Relaxed structures: Hf(0001) on BeO(11−20) (wurtzite structure)

The metal film is strained to fit the substrate, and the learned potential PET-MAD placed it. DFT then relaxed the substrate's upper half and the film's two nearest planes, with the rest of the film rigid.

The interface (56 Be, 36 Hf and 56 O atoms), relaxed in r2SCAN+rVV10:
148
Lattice="-9.3069 0 0 4.6535 -8.7249 0 0 0 28.7991" pbc="T T F"
O -1.571 -8.158 5.5
O 3.082 -8.158 5.5
O -3.082 -5.976 5.502
O 1.571 -5.976 5.502
O -6.225 -3.795 5.5
O -1.571 -3.795 5.5
O -7.736 -1.614 5.502
O -3.082 -1.614 5.502
Be -1.718 -6.655 5.68
Be 2.936 -6.655 5.68
Be -2.934 -4.474 5.682
Be 1.72 -4.474 5.682
Be -6.371 -2.292 5.68
Be -1.718 -2.292 5.68
Be -7.588 -0.111 5.682
Be -2.934 -0.111 5.682
O -3.874 -8.192 6.801
O 0.78 -8.192 6.801
Be -3.893 -6.544 6.768
Be 0.76 -6.544 6.768
O -5.433 -6.011 6.8
O -0.779 -6.011 6.8
Be -5.413 -4.363 6.768
Be -0.759 -4.363 6.768
O -3.874 -3.829 6.801
O 0.78 -3.829 6.801
Be -3.893 -2.181 6.768
Be 0.76 -2.181 6.768
O -5.433 -1.649 6.8
O -0.779 -1.649 6.8
Be -5.413 0 6.768
Be -0.759 0 6.768
O -1.545 -8.197 8.163
O 3.109 -8.197 8.163
Be -1.555 -6.552 8.177
Be 3.099 -6.552 8.177
O -3.108 -6.016 8.164
O 1.545 -6.016 8.164
Be -3.098 -4.371 8.178
Be 1.555 -4.371 8.178
O -6.198 -3.835 8.163
O -1.545 -3.835 8.163
Be -6.208 -2.189 8.177
Be -1.554 -2.189 8.177
O -7.762 -1.654 8.164
O -3.108 -1.654 8.164
Be -7.752 -0.008 8.178
Be -3.098 -0.008 8.178
O -3.878 -8.196 9.509
O 0.776 -8.196 9.509
Be -3.878 -6.549 9.509
Be 0.776 -6.549 9.509
O -5.429 -6.015 9.509
O -0.775 -6.015 9.509
Be -5.429 -4.368 9.509
Be -0.775 -4.368 9.509
O -3.878 -3.834 9.509
O 0.776 -3.834 9.509
Be -3.878 -2.186 9.509
Be 0.776 -2.186 9.509
O -5.429 -1.653 9.509
O -0.775 -1.653 9.509
Be -5.429 -0.005 9.509
Be -0.775 -0.005 9.509
Be -1.561 -6.558 10.823
Be 3.11 -6.553 10.845
O 1.564 -6.015 10.832
Be -3.11 -4.36 10.835
Be 1.558 -4.36 10.842
O -1.566 -3.824 10.841
Be -3.096 -0.022 10.849
O -1.546 -8.204 10.87
O 3.105 -8.198 10.878
O -3.103 -6.005 10.851
O -6.2 -3.827 10.853
Be -6.197 -2.18 10.871
Be -1.557 -2.174 10.852
O -3.111 -1.658 10.878
O -7.75 -1.649 10.855
Be -7.753 -0.004 10.854
Be 0.774 -6.582 12.139
O -0.738 -5.999 12.121
O -3.882 -8.162 12.199
O 0.779 -8.214 12.209
Be -3.871 -6.54 12.224
O -5.415 -6 12.202
Be -5.454 -4.364 12.223
Be -0.768 -4.365 12.155
O -3.897 -3.821 12.228
O 0.738 -3.82 12.177
Be 0.767 -2.162 12.206
O -0.764 -1.638 12.196
Be 3.901 -8.72 12.257
Be -3.865 -2.172 12.29
O -5.42 -1.652 12.278
Be -5.426 -0.008 12.258
Be -1.501 -6.498 13.395
O 1.548 -6.071 13.428
Be -3.011 -4.46 13.362
Be -3.044 -8.65 13.491
Be 3.051 -6.538 13.452
O -3.024 -6.004 13.509
Be 1.457 -4.462 13.463
O -6.368 -3.856 13.457
O -1.568 -3.854 13.483
Be -1.505 -2.266 13.492
Be -6.307 -2.249 13.549
O -7.759 -1.537 13.481
Be -3.021 -0.014 13.475
O -1.547 -8.099 13.551
O 3.129 -8.13 13.613
O -2.983 -1.587 13.585
Hf 1.024 -6.561 15.512
Hf -6.381 -4.026 15.622
Hf -0.644 -4.039 15.564
Hf -8.208 -1.461 15.59
Hf -2.013 -7.237 15.746
Hf -4.977 -7.237 15.786
Hf -4.999 -1.161 15.752
Hf -1.974 -1.097 15.754
Hf -3.58 -4.335 16.168
Hf 1.128 -8.684 18.007
Hf 2.728 -5.96 18.073
Hf -0.464 -5.899 18.102
Hf 1.112 -3.172 18.137
Hf -6.617 -0.262 18.142
Hf -5.101 -2.974 18.201
Hf -1.958 -2.996 18.162
Hf -0.404 -0.252 18.173
Hf -3.511 -6.194 18.257
Hf -5.074 -7.108 20.699
Hf -1.972 -7.108 20.699
Hf 1.131 -7.108 20.699
Hf -6.625 -4.2 20.699
Hf -3.523 -4.2 20.699
Hf -0.421 -4.2 20.699
Hf -8.176 -1.291 20.699
Hf -5.074 -1.291 20.699
Hf -1.972 -1.291 20.699
Hf -3.523 -6.138 23.212
Hf -0.421 -6.138 23.212
Hf 2.682 -6.138 23.212
Hf -5.074 -3.23 23.212
Hf -1.972 -3.23 23.212
Hf 1.131 -3.23 23.212
Hf -6.625 -0.322 23.212
Hf -3.523 -0.322 23.212
Hf -0.421 -0.322 23.212

The substrate's slab alone (56 Be and 56 O atoms), relaxed in r2SCAN+rVV10:
112
Lattice="-9.3069 0 0 4.6535 -8.7249 0 0 0 28.7991" pbc="T T F"
O -1.571 -8.158 5.5
O 3.082 -8.158 5.5
O -3.082 -5.976 5.502
O 1.571 -5.976 5.502
O -6.225 -3.795 5.5
O -1.571 -3.795 5.5
O -7.736 -1.614 5.502
O -3.082 -1.614 5.502
Be -1.718 -6.655 5.68
Be 2.936 -6.655 5.68
Be -2.934 -4.474 5.682
Be 1.72 -4.474 5.682
Be -6.371 -2.292 5.68
Be -1.718 -2.292 5.68
Be -7.588 -0.111 5.682
Be -2.934 -0.111 5.682
O -3.874 -8.192 6.801
O 0.78 -8.192 6.801
Be -3.893 -6.544 6.768
Be 0.76 -6.544 6.768
O -5.433 -6.011 6.801
O -0.779 -6.011 6.801
Be -5.413 -4.363 6.768
Be -0.759 -4.363 6.768
O -3.874 -3.829 6.801
O 0.78 -3.829 6.801
Be -3.893 -2.181 6.768
Be 0.76 -2.181 6.768
O -5.433 -1.649 6.801
O -0.779 -1.649 6.801
Be -5.413 0 6.768
Be -0.759 0 6.768
O -1.545 -8.197 8.163
O 3.109 -8.197 8.163
Be -1.555 -6.552 8.177
Be 3.099 -6.552 8.177
O -3.108 -6.016 8.164
O 1.545 -6.016 8.164
Be -3.098 -4.371 8.178
Be 1.555 -4.371 8.178
O -6.198 -3.835 8.163
O -1.545 -3.835 8.163
Be -6.208 -2.189 8.177
Be -1.554 -2.189 8.177
O -7.762 -1.654 8.164
O -3.108 -1.654 8.164
Be -7.752 -0.008 8.178
Be -3.098 -0.008 8.178
O -3.878 -8.196 9.509
O 0.776 -8.196 9.509
Be -3.878 -6.549 9.509
Be 0.776 -6.549 9.509
O -5.429 -6.015 9.509
O -0.775 -6.015 9.509
Be -5.429 -4.368 9.509
Be -0.775 -4.368 9.509
O -3.878 -3.834 9.509
O 0.776 -3.834 9.509
Be -3.878 -2.186 9.509
Be 0.776 -2.186 9.509
O -5.429 -1.653 9.509
O -0.775 -1.653 9.509
Be -5.429 -0.005 9.509
Be -0.775 -0.005 9.509
Be -1.555 -6.552 10.84
Be 3.099 -6.552 10.84
Be -3.099 -4.37 10.841
Be 1.555 -4.37 10.841
Be -6.208 -2.189 10.84
Be -1.555 -2.189 10.84
Be -7.752 -0.008 10.841
Be -3.099 -0.008 10.841
O -1.545 -8.198 10.855
O 3.109 -8.198 10.855
O -3.108 -6.016 10.855
O 1.545 -6.016 10.855
O -6.198 -3.835 10.855
O -1.545 -3.835 10.855
O -7.762 -1.654 10.855
O -3.108 -1.654 10.855
O -3.874 -8.192 12.217
O 0.779 -8.192 12.217
Be -3.893 -6.544 12.25
Be 0.76 -6.544 12.25
O -5.433 -6.011 12.217
O -0.779 -6.011 12.217
Be -5.414 -4.363 12.25
Be -0.76 -4.363 12.25
O -3.874 -3.83 12.217
O 0.779 -3.83 12.217
Be -3.893 -2.182 12.25
Be 0.76 -2.182 12.25
O -5.433 -1.649 12.217
O -0.779 -1.649 12.217
Be -5.414 -0.001 12.25
Be -0.76 -0.001 12.25
Be -1.719 -6.657 13.334
Be 2.934 -6.657 13.334
Be -2.933 -4.476 13.334
Be 1.721 -4.476 13.334
Be -6.373 -2.294 13.334
Be -1.719 -2.294 13.334
Be -7.586 -0.113 13.334
Be -2.933 -0.113 13.334
O -1.572 -8.159 13.516
O 3.082 -8.159 13.516
O -3.082 -5.977 13.517
O 1.572 -5.977 13.517
O -6.225 -3.796 13.516
O -1.572 -3.796 13.516
O -7.735 -1.615 13.517
O -3.082 -1.615 13.517

The strained film alone (36 Hf atoms), relaxed in r2SCAN+rVV10:
36
Lattice="-9.3069 0 0 4.6535 -8.7249 0 0 0 28.7991" pbc="T T F"
Hf -4.872 -6.925 15.885
Hf -1.77 -6.925 15.885
Hf 1.332 -6.925 15.885
Hf -6.423 -4.016 15.885
Hf -3.321 -4.016 15.885
Hf -0.219 -4.016 15.885
Hf -7.975 -1.108 15.885
Hf -4.872 -1.108 15.885
Hf -1.77 -1.108 15.885
Hf -3.321 -5.852 18.222
Hf -0.218 -5.852 18.222
Hf 2.884 -5.852 18.222
Hf -4.872 -2.943 18.222
Hf -1.77 -2.943 18.222
Hf 1.333 -2.943 18.222
Hf -6.423 -0.035 18.222
Hf -3.321 -0.035 18.222
Hf -0.218 -0.035 18.222
Hf -4.873 -6.994 20.817
Hf -1.77 -6.994 20.817
Hf 1.332 -6.994 20.817
Hf -6.424 -4.086 20.817
Hf -3.322 -4.086 20.817
Hf -0.219 -4.086 20.817
Hf -7.975 -1.178 20.817
Hf -4.873 -1.178 20.817
Hf -1.77 -1.178 20.817
Hf -3.322 -6.025 23.331
Hf -0.219 -6.025 23.331
Hf 2.883 -6.025 23.331
Hf -4.873 -3.116 23.331
Hf -1.77 -3.116 23.331
Hf 1.332 -3.116 23.331
Hf -6.424 -0.208 23.331
Hf -3.322 -0.208 23.331
Hf -0.219 -0.208 23.331
